Relaxed crystal structures

NaLi2LaAs2 (P-3m1), relaxed in r2SCAN:
{"group": "P-3m1", "cell": {"a": 4.435, "c": 7.253}, "sites": [["Na", "1a", 0, 0, 0], ["Li", "2d", "1/3", "2/3", 0.155], ["La", "1b", 0, 0, 0.5], ["As", "2d", "1/3", "2/3", 0.7513]]}

LiLaSn (F-43m), relaxed in r2SCAN:
{"group": "F-43m", "cell": {"a": 7.312}, "sites": [["La", "4a", 0, 0, 0], ["Li", "4b", 0.5, 0.5, 0.5], ["Sn", "4c", 0.25, 0.25, 0.25]]}

LiLaSn (P63mc), relaxed in r2SCAN:
{"group": "P6_3mc", "cell": {"a": 4.824, "c": 8.067}, "sites": [["La", "2a", 0, 0, 0], ["Sn", "2b", "1/3", "2/3", 0.2649], ["Li", "2b", "1/3", "2/3", 0.7313]]}

KLaSn (P4/nmm), relaxed in r2SCAN:
{"group": "P4/nmm", "origin": 1, "cell": {"a": 5.748, "c": 8.212}, "sites": [["La", "2a", 0, 0, 0], ["Sn", "2c", 0, 0.5, 0.1869], ["K", "2c", 0, 0.5, 0.6178]]}

LiLaC (P42/mmc), relaxed in r2SCAN:
{"group": "P4_2/mmc", "cell": {"a": 4.053, "c": 7.014}, "sites": [["La", "2e", 0, 0, 0.25], ["Li", "2b", 0.5, 0.5, 0], ["C", "2c", 0, 0.5, 0]]}

La2CH2 (P-3m1), relaxed in r2SCAN:
{"group": "P-3m1", "cell": {"a": 3.956, "c": 6.544}, "sites": [["C", "1a", 0, 0, 0], ["La", "2d", "1/3", "2/3", 0.225], ["H", "2d", "1/3", "2/3", 0.6115]]}

Sr2La3N3H4 (I4/mmm), relaxed in r2SCAN:
{"group": "I4/mmm", "cell": {"a": 3.729, "c": 29.092}, "sites": [["La", "2a", 0, 0, 0], ["La", "4e", 0, 0, 0.4101], ["N", "2b", 0, 0, 0.5], ["N", "4e", 0, 0, 0.0879], ["Sr", "4e", 0, 0, 0.1988], ["H", "4e", 0, 0, 0.3237], ["H", "4d", 0, 0.5, 0.25]]}

La3PH4S (I4mm), relaxed in r2SCAN:
{"group": "I4mm", "cell": {"a": 4.163, "c": 18.23}, "sites": [["La", "2a", 0, 0, 0], ["La", "2a", 0, 0, 0.6558], ["La", "2a", 0, 0, 0.3382], ["P", "2a", 0, 0, 0.1807], ["S", "2a", 0, 0, 0.8169], ["H", "4b", 0, 0.5, 0.0633], ["H", "4b", 0, 0.5, 0.9295]]}

Ba2La3P3H4 (I4/mmm), relaxed in r2SCAN:
{"group": "I4/mmm", "cell": {"a": 4.258, "c": 31.58}, "sites": [["La", "2a", 0, 0, 0], ["La", "4e", 0, 0, 0.4041], ["P", "2b", 0, 0, 0.5], ["P", "4e", 0, 0, 0.0963], ["Ba", "4e", 0, 0, 0.2017], ["H", "4e", 0, 0, 0.3245], ["H", "4d", 0, 0.5, 0.25]]}

Ca2La3N3H4 (R-3m), relaxed in r2SCAN:
{"group": "R-3m", "cell": {"a": 3.766, "c": 46.871}, "sites": [["La", "3a", 0, 0, 0], ["La", "6c", 0, 0, 0.2692], ["N", "6c", 0, 0, 0.3664], ["N", "3b", 0, 0, 0.5], ["Ca", "6c", 0, 0, 0.1394], ["H", "6c", 0, 0, 0.0834], ["H", "6c", 0, 0, 0.2194]]}

Li3LaSbP (P2/m), relaxed in r2SCAN:
{"group": "P2/m", "cell": {"a": 7.729, "b": 4.421, "c": 7.21, "beta": 90.69}, "sites": [["La", "1c", 0, 0, 0.5], ["La", "1h", 0.5, 0.5, 0.5], ["Li", "1a", 0, 0, 0], ["Li", "1e", 0.5, 0.5, 0], ["Sb", "2m", 0.3347, 0, 0.7725], ["P", "2n", 0.8386, 0.5, 0.7493], ["Li", "2m", 0.3127, 0, 0.1613], ["Li", "2n", 0.8486, 0.5, 0.1223]]}

Li3LaSbAs (P2/m), relaxed in r2SCAN:
{"group": "P2/m", "cell": {"a": 7.806, "b": 4.484, "c": 7.284, "beta": 90.38}, "sites": [["La", "1c", 0, 0, 0.5], ["La", "1h", 0.5, 0.5, 0.5], ["Li", "1a", 0, 0, 0], ["Li", "1e", 0.5, 0.5, 0], ["Sb", "2m", 0.3337, 0, 0.7689], ["As", "2n", 0.8364, 0.5, 0.7508], ["Li", "2m", 0.3188, 0, 0.1559], ["Li", "2n", 0.8449, 0.5, 0.127]]}
